Relaxed structures from a DFT study of B on Si's site in SiC (P63mc)

They can include metastable forms and reference structures, such as a clean host or a free molecule. Learned potentials proposed many of the starting structures, and made any amorphous part.

A periodic cell (BC200Si199, net moment 1 μB), relaxed in DD-r2SCAN (15.1% exact exchange):
400
Lattice="15.3472 0 0 -7.6736 13.291 0 0 0 20.0951" pbc="T T T"
Si 12.277 0.002 0.001
Si -1.535 2.658 0
Si 1.532 2.652 -0.001
Si 4.604 2.653 -0.001
Si 7.675 2.652 -0.001
Si 10.743 2.658 0
Si -3.07 5.316 0
Si 0 5.316 -0.001
Si 9.207 5.316 -0.001
Si -1.534 7.974 0
Si 1.537 7.973 0
Si 7.67 7.974 0
Si 10.741 7.974 0
Si -3.07 10.63 0.002
Si 0.01 10.628 0.007
Si 3.102 10.623 0.038
Si 6.105 10.623 0.038
Si 9.197 10.628 0.007
Si -4.607 13.286 0.002
Si -1.533 13.286 0.002
Si 1.54 13.284 0.003
Si 7.667 13.284 0.003
C 4.604 7.81 1.825
C 12.277 0.009 1.885
C 1.53 2.649 1.883
C 7.677 2.649 1.883
C -1.535 2.66 1.884
C 4.604 2.652 1.884
C 10.742 2.66 1.884
C -3.07 5.318 1.884
C -0.001 5.318 1.884
C 3.064 5.301 1.881
C 6.143 5.301 1.881
C 9.208 5.318 1.884
C -4.606 7.975 1.884
C -1.534 7.975 1.884
C 1.535 7.976 1.883
C 7.672 7.976 1.883
C -3.07 10.63 1.886
C 0.028 10.627 1.89
C 3.189 10.587 1.941
C 6.019 10.587 1.941
C 9.179 10.627 1.891
C -4.608 13.285 1.886
C -1.532 13.285 1.886
C 1.543 13.279 1.886
C 7.664 13.279 1.886
Si -0.007 1.767 2.515
Si 3.067 1.767 2.513
Si 6.14 1.767 2.513
Si 9.214 1.767 2.515
Si 12.277 1.778 2.514
Si -1.535 4.433 2.513
Si 1.527 4.423 2.513
Si 4.604 4.425 2.512
Si 7.68 4.423 2.513
Si 10.743 4.433 2.513
Si -3.07 7.091 2.513
Si -0.001 7.092 2.513
Si 3.048 7.081 2.517
Si 6.16 7.081 2.517
Si 9.208 7.092 2.513
Si -4.616 9.746 2.514
Si -1.524 9.746 2.514
Si 1.585 9.744 2.527
Si 7.622 9.744 2.527
Si -6.146 12.399 2.515
Si -3.07 12.402 2.513
Si 0.006 12.399 2.515
Si 3.086 12.402 2.521
Si 6.121 12.402 2.521
B 4.604 10.09 2.632
C 4.604 9.794 4.267
C 0 1.776 4.403
C 3.069 1.773 4.403
C 6.139 1.773 4.403
C 9.207 1.776 4.403
C 12.277 1.777 4.403
C -1.535 4.433 4.403
C 1.534 4.433 4.402
C 4.604 4.433 4.401
C 7.673 4.433 4.402
C 10.742 4.433 4.403
C -3.07 7.091 4.403
C -0.001 7.091 4.402
C 3.065 7.095 4.395
C 6.142 7.095 4.395
C 9.208 7.091 4.403
C -4.606 9.748 4.403
C -1.534 9.748 4.403
C 1.535 9.747 4.409
C 7.672 9.747 4.41
C -6.141 12.407 4.404
C -3.07 12.406 4.403
C 0.001 12.407 4.404
C 3.068 12.417 4.405
C 6.14 12.417 4.405
Si 0 0.005 5.025
Si 3.069 0.001 5.024
Si 6.139 0.001 5.024
Si 9.207 0.005 5.025
Si 12.277 0.006 5.027
Si -1.535 2.662 5.024
Si 1.535 2.661 5.024
Si 4.604 2.66 5.022
Si 7.672 2.661 5.024
Si 10.742 2.662 5.024
Si -3.07 5.319 5.024
Si -0.001 5.319 5.023
Si 3.07 5.322 5.02
Si 6.137 5.322 5.02
Si 9.208 5.319 5.023
Si -4.605 7.977 5.024
Si -1.535 7.977 5.024
Si 1.533 7.978 5.025
Si 4.604 8.013 4.958
Si 7.674 7.978 5.025
Si -6.141 10.634 5.024
Si -3.07 10.634 5.023
Si 0.001 10.634 5.023
Si 3.075 10.636 5
Si 6.132 10.636 5
C 0 0.004 6.908
C 3.069 0.002 6.908
C 6.138 0.002 6.908
C 9.207 0.004 6.908
C 12.277 0.005 6.909
C -1.535 2.661 6.908
C 1.535 2.662 6.907
C 4.604 2.661 6.906
C 7.672 2.662 6.907
C 10.742 2.661 6.908
C -3.07 5.319 6.908
C 0 5.319 6.907
C 3.069 5.322 6.903
C 6.138 5.322 6.903
C 9.208 5.319 6.907
C -4.605 7.977 6.908
C -1.535 7.977 6.908
C 1.534 7.977 6.907
C 4.604 7.996 6.866
C 7.673 7.977 6.907
C -6.14 10.635 6.907
C -3.07 10.635 6.907
C 0 10.635 6.907
C 3.075 10.636 6.892
C 6.133 10.636 6.892
Si 1.535 0.889 7.536
Si 4.604 0.888 7.536
Si 7.672 0.889 7.536
Si 10.742 0.889 7.537
Si 13.812 0.889 7.537
Si 0 3.547 7.536
Si 3.07 3.549 7.534
Si 6.137 3.549 7.534
Si 9.207 3.547 7.536
Si 12.277 3.547 7.537
Si -1.535 6.205 7.536
Si 1.534 6.206 7.534
Si 4.604 6.218 7.516
Si 7.673 6.206 7.534
Si 10.742 6.205 7.536
Si -3.07 8.863 7.536
Si 0 8.863 7.535
Si 3.071 8.867 7.523
Si 6.136 8.867 7.523
Si 9.208 8.863 7.535
Si -4.605 11.521 7.536
Si -1.535 11.521 7.536
Si 1.537 11.52 7.529
Si 4.604 11.522 7.53
Si 7.67 11.52 7.529
C 1.535 0.888 9.426
C 4.604 0.888 9.426
C 7.673 0.888 9.426
C 10.742 0.888 9.427
C 13.812 0.888 9.427
C 0 3.546 9.426
C 3.069 3.547 9.424
C 6.138 3.547 9.424
C 9.208 3.546 9.426
C 12.277 3.546 9.427
C -1.535 6.204 9.426
C 1.534 6.205 9.424
C 4.604 6.211 9.412
C 7.673 6.205 9.424
C 10.742 6.204 9.426
C -3.07 8.862 9.427
C 0 8.862 9.425
C 3.07 8.863 9.417
C 6.137 8.863 9.417
C 9.208 8.862 9.425
C -4.605 11.52 9.426
C -1.535 11.52 9.426
C 1.536 11.52 9.421
C 4.604 11.521 9.422
C 7.671 11.52 9.421
Si -0.001 0.001 10.046
Si 3.069 0.001 10.047
Si 6.138 0.001 10.047
Si 9.208 0.001 10.046
Si 12.277 0.001 10.046
Si -1.535 2.66 10.048
Si 1.535 2.66 10.046
Si 4.604 2.66 10.046
Si 7.673 2.66 10.046
Si 10.742 2.66 10.048
Si -3.07 5.318 10.047
Si 0 5.318 10.046
Si 3.07 5.321 10.041
Si 6.137 5.321 10.041
Si 9.207 5.318 10.046
Si -4.605 7.976 10.047
Si -1.535 7.976 10.047
Si 1.536 7.977 10.043
Si 4.604 7.979 10.041
Si 7.672 7.977 10.043
Si -6.14 10.634 10.045
Si -3.07 10.634 10.048
Si 0.001 10.635 10.045
Si 3.07 10.634 10.043
Si 6.137 10.634 10.043
C 0 0 11.931
C 3.069 0 11.932
C 6.138 0 11.932
C 9.208 0 11.931
C 12.277 0 11.931
C -1.535 2.659 11.932
C 1.534 2.659 11.931
C 4.604 2.659 11.93
C 7.673 2.659 11.931
C 10.742 2.659 11.932
C -3.07 5.317 11.932
C 0 5.318 11.931
C 3.07 5.318 11.927
C 6.137 5.318 11.927
C 9.207 5.318 11.931
C -4.605 7.976 11.932
C -1.535 7.976 11.932
C 1.535 7.976 11.929
C 4.604 7.976 11.927
C 7.672 7.976 11.929
C -6.14 10.634 11.931
C -3.07 10.633 11.933
C 0 10.634 11.931
C 3.069 10.633 11.929
C 6.138 10.633 11.929
Si 0 1.772 12.56
Si 3.069 1.772 12.56
Si 6.138 1.772 12.56
Si 9.208 1.772 12.56
Si 12.277 1.772 12.56
Si -1.535 4.431 12.56
Si 1.535 4.431 12.557
Si 4.604 4.431 12.557
Si 7.672 4.431 12.557
Si 10.742 4.431 12.56
Si -3.07 7.09 12.56
Si 0 7.09 12.559
Si 3.07 7.09 12.557
Si 6.138 7.09 12.557
Si 9.207 7.09 12.559
Si -4.605 9.748 12.561
Si -1.535 9.748 12.561
Si 1.535 9.748 12.559
Si 4.604 9.747 12.558
Si 7.673 9.748 12.559
Si -6.14 12.405 12.561
Si -3.07 12.405 12.561
Si 0 12.405 12.56
Si 3.069 12.405 12.559
Si 6.138 12.405 12.559
C 1.534 4.429 14.448
C 4.604 4.429 14.448
C 7.673 4.429 14.448
C 0 7.089 14.45
C 3.069 7.088 14.448
C 6.138 7.088 14.448
C 9.207 7.089 14.45
C 1.535 9.746 14.45
C 4.604 9.746 14.449
C 7.672 9.746 14.45
C 3.069 12.404 14.45
C -0.001 1.77 14.451
C 3.069 1.771 14.45
C 6.138 1.771 14.45
C 9.208 1.77 14.451
C 12.277 1.771 14.45
C -1.535 4.43 14.45
C 10.742 4.43 14.45
C -3.07 7.089 14.451
C -4.606 9.747 14.452
C -1.534 9.747 14.452
C -6.14 12.404 14.452
C -3.07 12.404 14.452
C 0 12.404 14.452
C 6.138 12.404 14.45
Si 3.069 -0.001 15.073
Si 12.277 -0.001 15.072
Si -1.535 2.657 15.071
Si 1.534 2.657 15.071
Si 4.604 2.657 15.07
Si 7.673 2.657 15.071
Si 10.743 2.657 15.071
Si -3.07 5.316 15.071
Si 0 5.316 15.07
Si 3.068 5.315 15.068
Si 6.139 5.315 15.068
Si 9.207 5.316 15.07
Si -4.605 7.975 15.072
Si -1.535 7.975 15.072
Si 1.535 7.974 15.071
Si 4.604 7.974 15.07
Si 7.672 7.974 15.071
Si -3.07 10.633 15.073
Si 0.002 10.633 15.075
Si 3.07 10.632 15.071
Si 6.138 10.632 15.071
Si 9.206 10.633 15.075
Si -1.535 13.29 15.073
Si 1.535 13.288 15.074
Si 7.672 13.288 15.074
C -1.535 2.657 16.956
C 1.533 2.655 16.955
C 4.604 2.655 16.955
C 7.674 2.655 16.955
C 10.743 2.657 16.956
C -3.07 5.316 16.955
C 0 5.315 16.955
C 3.067 5.313 16.952
C 6.14 5.313 16.952
C 9.207 5.315 16.955
C -1.535 7.974 16.956
C 1.535 7.973 16.956
C 4.604 7.972 16.956
C 7.672 7.974 16.956
C 10.742 7.974 16.956
C -3.07 10.632 16.958
C 0.004 10.632 16.961
C 3.071 10.631 16.955
C 6.136 10.631 16.955
C 9.204 10.632 16.961
C -4.606 13.288 16.957
C -1.534 13.288 16.957
C 1.536 13.286 16.961
C 4.604 13.29 16.956
C 7.671 13.286 16.961
Si 1.532 0.882 17.586
Si 4.604 0.882 17.585
Si 7.675 0.882 17.586
Si 10.743 0.885 17.585
Si 13.811 0.885 17.585
Si -0.001 3.543 17.583
Si 3.068 3.54 17.582
Si 6.139 3.54 17.582
Si 9.208 3.543 17.583
Si 12.277 3.543 17.584
Si -1.535 6.202 17.584
Si 1.535 6.201 17.583
Si 4.604 6.197 17.575
Si 7.672 6.201 17.583
Si 10.742 6.201 17.584
Si -3.07 8.859 17.585
Si 0.001 8.859 17.586
Si 3.069 8.861 17.585
Si 6.138 8.861 17.585
Si 9.207 8.859 17.586
Si -4.607 11.516 17.588
Si -1.533 11.516 17.588
Si 1.542 11.513 17.597
Si 4.604 11.517 17.587
Si 7.665 11.513 17.597
C 1.531 0.879 19.476
C 4.604 0.88 19.476
C 7.677 0.879 19.476
C 10.743 0.886 19.475
C 13.811 0.886 19.475
C 0 3.543 19.474
C 3.068 3.538 19.473
C 6.14 3.538 19.473
C 9.208 3.543 19.474
C 12.277 3.544 19.474
C -1.535 6.201 19.474
C 1.536 6.201 19.473
C 4.604 6.188 19.463
C 7.672 6.201 19.473
C 10.742 6.201 19.474
C -3.07 8.858 19.475
C 0.002 8.858 19.475
C 3.072 8.861 19.476
C 6.136 8.861 19.476
C 9.205 8.858 19.476
C -4.61 11.513 19.479
C -1.53 11.513 19.479
C 1.553 11.507 19.496
C 4.604 11.523 19.474
C 7.654 11.507 19.496
Si 3.068 5.31 20.091
Si 6.14 5.31 20.092
Si 4.604 7.972 20.073

A periodic cell (BC200Si199, charge -1), relaxed in DD-r2SCAN (15.1% exact exchange):
400
Lattice="15.3472 0 0 -7.6736 13.291 0 0 0 20.0951" pbc="T T T"
Si 3.067 -0.001 0.003
Si 6.14 -0.001 0.003
Si 1.534 2.658 0.003
Si 4.604 2.66 0.003
Si 7.673 2.658 0.003
Si 10.743 2.656 0.001
Si 13.812 2.656 0.001
Si -3.07 5.317 0.001
Si 0.002 5.318 0.002
Si 3.073 5.325 0.007
Si 6.135 5.325 0.007
Si 9.206 5.318 0.002
Si -1.533 7.976 0.001
Si 1.54 7.978 0.005
Si 4.604 8 0.048
Si 7.668 7.978 0.005
Si 10.741 7.976 0.001
Si -3.07 10.633 0.002
Si 0.009 10.632 0.007
Si 3.091 10.62 0.048
Si 6.117 10.62 0.048
Si 9.199 10.632 0.007
Si 1.54 13.284 0.007
Si 4.604 13.285 0.005
Si 7.668 13.284 0.007
C 3.067 -0.001 1.886
C 6.141 -0.001 1.886
C 12.277 0 1.883
C -1.536 2.658 1.884
C 1.533 2.659 1.886
C 4.604 2.661 1.886
C 7.675 2.659 1.886
C 10.744 2.658 1.884
C -3.07 5.317 1.884
C 0 5.318 1.884
C 3.075 5.334 1.887
C 6.133 5.334 1.887
C 9.208 5.318 1.884
C -4.606 7.975 1.884
C -1.534 7.974 1.884
C 1.535 7.975 1.883
C 7.673 7.975 1.883
C 4.604 8.085 1.924
C -3.07 10.631 1.885
C 0.017 10.629 1.887
C 3.164 10.578 1.924
C 6.043 10.578 1.924
C 9.19 10.629 1.887
C 1.547 13.278 1.887
C 7.661 13.278 1.887
Si -0.005 1.763 2.512
Si 3.068 1.773 2.512
Si 6.139 1.773 2.512
Si 9.213 1.763 2.512
Si 12.277 1.764 2.511
Si -1.533 4.43 2.512
Si 1.54 4.439 2.512
Si 4.604 4.441 2.511
Si 7.668 4.439 2.512
Si 10.741 4.43 2.512
Si -3.07 7.091 2.512
Si 0.007 7.093 2.511
Si 3.095 7.132 2.51
Si 6.112 7.132 2.51
Si 9.201 7.093 2.511
Si -4.615 9.747 2.512
Si -1.525 9.747 2.512
Si 1.585 9.748 2.509
B 4.604 9.747 2.508
Si 7.623 9.748 2.509
Si -6.148 12.4 2.511
Si -3.07 12.404 2.512
Si 0.009 12.4 2.511
Si 3.094 12.361 2.509
Si 6.114 12.361 2.509
C 4.604 9.747 4.289
C -0.001 1.771 4.402
C 3.069 1.772 4.402
C 6.139 1.772 4.402
C 9.208 1.771 4.402
C 12.277 1.772 4.402
C -1.535 4.43 4.402
C 1.535 4.431 4.402
C 4.604 4.432 4.402
C 7.673 4.431 4.402
C 10.743 4.43 4.402
C -3.07 7.089 4.402
C 0 7.089 4.402
C 3.068 7.091 4.401
C 6.14 7.091 4.401
C 9.208 7.089 4.402
C -4.606 9.747 4.402
C -1.534 9.747 4.402
C 1.536 9.745 4.401
C 7.672 9.745 4.401
C -6.14 12.404 4.402
C -3.07 12.405 4.402
C 0.001 12.404 4.402
C 3.072 12.405 4.401
C 6.136 12.405 4.401
Si 3.067 -0.001 5.02
Si 6.141 -0.001 5.02
Si 1.533 2.659 5.02
Si 4.604 2.661 5.02
Si 7.674 2.659 5.02
Si 10.743 2.657 5.02
Si 13.812 2.657 5.02
Si -3.07 5.317 5.021
Si 0.001 5.318 5.02
Si 3.07 5.325 5.017
Si 6.137 5.325 5.017
Si 9.207 5.318 5.02
Si -1.533 7.975 5.02
Si 1.539 7.978 5.017
Si 4.604 8.008 4.981
Si 7.668 7.978 5.017
Si 10.741 7.975 5.02
Si -3.07 10.632 5.02
Si 0.008 10.63 5.017
Si 3.098 10.616 4.981
Si 6.11 10.616 4.981
Si 9.2 10.63 5.017
Si 1.541 13.286 5.017
Si 4.604 13.286 5.017
Si 7.667 13.286 5.017
C -0.001 0 6.905
C 3.069 0 6.906
C 6.139 0 6.906
C 9.209 0 6.905
C 12.277 0 6.906
C -1.535 2.658 6.907
C 1.534 2.658 6.906
C 4.604 2.659 6.906
C 7.673 2.658 6.906
C 10.743 2.658 6.907
C -3.07 5.317 6.907
C 0 5.317 6.907
C 3.069 5.318 6.905
C 6.139 5.318 6.905
C 9.208 5.317 6.907
C -4.604 7.975 6.907
C -1.535 7.975 6.907
C 1.534 7.975 6.906
C 4.604 7.982 6.889
C 7.674 7.975 6.906
C -6.14 10.632 6.905
C -3.07 10.633 6.906
C 0.001 10.632 6.905
C 3.075 10.63 6.889
C 6.133 10.63 6.889
Si 1.533 0.885 7.532
Si 4.604 0.886 7.533
Si 7.675 0.885 7.532
Si 10.744 0.884 7.532
Si 13.811 0.884 7.532
Si 0 3.544 7.533
Si 3.069 3.547 7.532
Si 6.138 3.547 7.532
Si 9.208 3.544 7.533
Si 12.277 3.544 7.534
Si -1.534 6.203 7.534
Si 1.536 6.205 7.532
Si 4.604 6.212 7.523
Si 7.672 6.205 7.532
Si 10.742 6.203 7.534
Si -3.07 8.861 7.533
Si 0.002 8.861 7.532
Si 3.073 8.863 7.523
Si 6.134 8.863 7.523
Si 9.206 8.861 7.532
Si -4.606 11.518 7.532
Si -1.533 11.518 7.532
Si 1.542 11.515 7.523
Si 4.604 11.514 7.523
Si 7.666 11.515 7.523
C 1.534 0.886 9.425
C 4.604 0.886 9.425
C 7.674 0.886 9.425
C 10.743 0.886 9.425
C 13.812 0.886 9.425
C 0 3.544 9.426
C 3.069 3.545 9.425
C 6.139 3.545 9.425
C 9.208 3.544 9.426
C 12.277 3.544 9.426
C -1.535 6.203 9.426
C 1.534 6.203 9.425
C 4.604 6.205 9.42
C 7.673 6.203 9.425
C 10.743 6.203 9.426
C -3.07 8.861 9.426
C 0 8.861 9.425
C 3.07 8.861 9.421
C 6.138 8.861 9.421
C 9.208 8.861 9.425
C -4.605 11.519 9.425
C -1.535 11.519 9.425
C 1.536 11.518 9.42
C 4.604 11.519 9.42
C 7.671 11.518 9.42
Si 3.069 0 10.045
Si 6.139 0 10.045
Si -1.535 2.658 10.046
Si 1.535 2.658 10.045
Si 4.604 2.659 10.045
Si 7.673 2.658 10.045
Si 10.743 2.658 10.046
Si -3.07 5.317 10.046
Si 0.001 5.317 10.046
Si 3.07 5.318 10.043
Si 6.137 5.318 10.043
Si 9.207 5.317 10.046
Si -4.605 7.975 10.046
Si -1.534 7.975 10.046
Si 1.536 7.976 10.043
Si 4.604 7.976 10.041
Si 7.672 7.976 10.043
Si -3.07 10.633 10.045
Si 0.002 10.633 10.043
Si 3.07 10.632 10.041
Si 6.137 10.632 10.041
Si 9.206 10.633 10.043
Si 1.535 13.289 10.043
Si 4.604 13.289 10.043
Si 7.672 13.289 10.043
C 0 -0.001 11.93
C 3.069 0 11.931
C 6.139 0 11.931
C 9.208 -0.001 11.93
C 12.277 0 11.93
C -1.535 2.658 11.931
C 1.535 2.658 11.931
C 4.604 2.659 11.931
C 7.673 2.658 11.931
C 10.743 2.658 11.931
C -3.07 5.317 11.931
C 0 5.317 11.931
C 3.07 5.317 11.93
C 6.138 5.317 11.93
C 9.208 5.317 11.931
C -4.605 7.975 11.931
C -1.535 7.975 11.931
C 1.535 7.975 11.93
C 4.604 7.975 11.929
C 7.673 7.975 11.93
C -6.14 10.633 11.93
C -3.07 10.633 11.931
C 0 10.633 11.93
C 3.069 10.633 11.929
C 6.138 10.633 11.929
Si 0 1.771 12.56
Si 3.069 1.772 12.56
Si 6.139 1.772 12.56
Si 9.208 1.771 12.56
Si 12.277 1.771 12.56
Si -1.535 4.43 12.56
Si 1.535 4.431 12.56
Si 4.604 4.431 12.56
Si 7.672 4.431 12.56
Si 10.742 4.43 12.56
Si -3.07 7.089 12.56
Si 0.001 7.089 12.56
Si 3.07 7.089 12.559
Si 6.138 7.089 12.559
Si 9.207 7.089 12.56
Si -4.605 9.748 12.56
Si -1.534 9.748 12.56
Si 1.535 9.747 12.559
Si 4.604 9.747 12.559
Si 7.672 9.747 12.559
Si -6.14 12.405 12.56
Si -3.07 12.405 12.56
Si 0 12.405 12.56
Si 3.069 12.404 12.559
Si 6.138 12.404 12.559
C 1.535 9.747 14.45
C 4.604 9.747 14.449
C 7.673 9.747 14.45
C 3.069 12.405 14.45
C 6.139 12.405 14.45
C 0 1.771 14.451
C 3.069 1.772 14.451
C 6.138 1.772 14.451
C 9.208 1.771 14.451
C 12.277 1.772 14.45
C -1.535 4.43 14.45
C 1.535 4.431 14.451
C 4.604 4.431 14.451
C 7.672 4.431 14.451
C 10.742 4.43 14.45
C -3.07 7.089 14.45
C 0 7.089 14.45
C 3.07 7.089 14.45
C 6.138 7.089 14.45
C 9.207 7.089 14.45
C -4.605 9.748 14.451
C -1.534 9.748 14.451
C -6.139 12.405 14.451
C -3.07 12.405 14.451
C 0 12.405 14.451
Si 3.069 0 15.074
Si 6.139 0 15.074
Si 12.277 -0.001 15.074
Si -1.535 2.658 15.073
Si 1.535 2.658 15.073
Si 4.604 2.659 15.074
Si 7.673 2.658 15.073
Si 10.743 2.658 15.073
Si -3.07 5.317 15.072
Si 0 5.317 15.073
Si 3.07 5.318 15.075
Si 6.137 5.318 15.075
Si 9.207 5.317 15.073
Si -4.605 7.975 15.073
Si -1.534 7.975 15.073
Si 1.536 7.975 15.074
Si 4.604 7.976 15.075
Si 7.672 7.976 15.074
Si -3.07 10.633 15.073
Si 0.002 10.633 15.075
Si 3.07 10.633 15.075
Si 6.138 10.633 15.075
Si 9.206 10.633 15.075
Si 1.535 13.289 15.075
Si 7.673 13.289 15.075
C 3.069 0 16.957
C 6.139 0 16.957
C 12.277 -0.001 16.956
C -1.535 2.658 16.956
C 1.535 2.658 16.957
C 4.604 2.659 16.957
C 7.673 2.658 16.957
C 10.743 2.658 16.956
C -3.07 5.317 16.955
C 0 5.317 16.956
C 3.071 5.319 16.959
C 6.137 5.319 16.959
C 9.208 5.317 16.956
C -4.605 7.975 16.956
C -1.535 7.975 16.956
C 1.536 7.976 16.957
C 4.604 7.977 16.956
C 7.672 7.976 16.957
C -3.07 10.633 16.957
C 0.002 10.634 16.959
C 3.071 10.632 16.956
C 6.137 10.632 16.956
C 9.205 10.634 16.959
C 1.535 13.289 16.959
C 7.672 13.289 16.959
Si 1.533 0.885 17.588
Si 4.604 0.886 17.587
Si 7.675 0.885 17.588
Si 10.744 0.885 17.588
Si 13.811 0.885 17.588
Si 0 3.544 17.586
Si 3.069 3.547 17.588
Si 6.138 3.547 17.588
Si 9.208 3.544 17.586
Si 12.277 3.544 17.586
Si -1.535 6.203 17.586
Si 1.535 6.204 17.588
Si 4.604 6.211 17.598
Si 7.672 6.204 17.588
Si 10.742 6.203 17.586
Si -3.07 8.861 17.586
Si 0.002 8.861 17.588
Si 3.072 8.862 17.595
Si 6.136 8.862 17.595
Si 9.206 8.861 17.588
Si -4.606 11.518 17.588
Si -1.533 11.518 17.588
Si 1.541 11.515 17.597
Si 4.604 11.516 17.594
Si 7.666 11.515 17.597
C 1.532 0.885 19.477
C 4.604 0.886 19.476
C 7.676 0.885 19.477
C 10.744 0.886 19.475
C 13.811 0.886 19.475
C -0.001 3.545 19.475
C 3.069 3.547 19.477
C 6.139 3.547 19.477
C 9.208 3.545 19.475
C 12.277 3.544 19.474
C -1.535 6.203 19.474
C 1.534 6.204 19.475
C 4.604 6.217 19.488
C 7.673 6.204 19.475
C 10.743 6.203 19.474
C -3.07 8.86 19.475
C 0.001 8.86 19.475
C 3.071 8.862 19.477
C 6.137 8.862 19.477
C 9.207 8.86 19.475
C -4.607 11.518 19.477
C -1.532 11.518 19.477
C 1.547 11.512 19.488
C 4.604 11.518 19.477
C 7.661 11.512 19.488
